Relaxed crystal structures

Ba2Zr11ZnAl2Bi2 (I4/mmm), relaxed in r2SCAN:
{"group": "I4/mmm", "cell": {"a": 4.457, "c": 45.565}, "sites": [["Ba", "4e", 0, 0, 0.2838], ["Zr", "2b", 0, 0, 0.5], ["Zr", "8g", 0, 0.5, 0.0464], ["Zr", "4e", 0, 0, 0.4069], ["Zr", "8g", 0, 0.5, 0.1391], ["Zn", "2a", 0, 0, 0], ["Al", "4e", 0, 0, 0.0941], ["Bi", "4e", 0, 0, 0.1884]]}

NaZr6AlBi (P4/nmm), relaxed in r2SCAN:
{"group": "P4/nmm", "origin": 1, "cell": {"a": 4.441, "c": 21.832}, "sites": [["Na", "2c", 0, 0.5, 0.5551], ["Zr", "4f", 0, 0, 0.1058], ["Zr", "4f", 0, 0, 0.3044], ["Zr", "2c", 0, 0.5, 0.7926], ["Zr", "2c", 0, 0.5, -0.0021], ["Al", "2c", 0, 0.5, 0.2079], ["Bi", "2c", 0, 0.5, 0.4052]]}

Sr2Zr11CdAl2Bi2 (I4/mmm), relaxed in PBEsol:
{"group": "I4/mmm", "cell": {"a": 4.406, "c": 43.618}, "sites": [["Sr", "4e", 0, 0, 0.2806], ["Zr", "2b", 0, 0, 0.5], ["Zr", "8g", 0, 0.5, 0.0504], ["Zr", "4e", 0, 0, 0.4017], ["Zr", "8g", 0, 0.5, 0.1459], ["Cd", "2a", 0, 0, 0], ["Al", "4e", 0, 0, 0.0993], ["Bi", "4e", 0, 0, 0.198]]}
